Relaxed crystal structures

YIn3N4 (Cm), relaxed in r2SCAN:
{"group": "Cm", "cell": {"a": 13.065, "b": 3.621, "c": 6.249, "beta": 118.61}, "sites": [["Y", "2a", 0, 0, 0], ["In", "2a", 0.2437, 0, 0.9028], ["In", "2a", 0.4977, 0, 0.4908], ["In", "2a", 0.7493, 0, 0.415], ["N", "2a", 0.0545, 0, 0.7088], ["N", "2a", 0.3049, 0, 0.299], ["N", "2a", 0.5609, 0, 0.2316], ["N", "2a", 0.8034, 0, 0.8026]]}

YGa3N4 (Cm), relaxed in r2SCAN:
{"group": "Cm", "cell": {"a": 12.19, "b": 3.34, "c": 5.798, "beta": 117.92}, "sites": [["Y", "2a", 0, 0, 0], ["Ga", "2a", 0.2399, 0, 0.8932], ["Ga", "2a", 0.5006, 0, 0.4892], ["Ga", "2a", 0.7526, 0, 0.417], ["N", "2a", 0.058, 0, 0.692], ["N", "2a", 0.3093, 0, 0.2983], ["N", "2a", 0.5743, 0, 0.2601], ["N", "2a", 0.794, 0, 0.7925]]}

ScIn3N4 (Cm), relaxed in r2SCAN:
{"group": "Cm", "cell": {"a": 12.822, "b": 3.543, "c": 6.116, "beta": 118.43}, "sites": [["Sc", "2a", 0, 0, 0], ["In", "2a", 0.2496, 0, 0.9122], ["In", "2a", 0.4987, 0, 0.498], ["In", "2a", 0.7464, 0, 0.4127], ["N", "2a", 0.057, 0, 0.7292], ["N", "2a", 0.3065, 0, 0.3054], ["N", "2a", 0.5533, 0, 0.2128], ["N", "2a", 0.8135, 0, 0.8106]]}
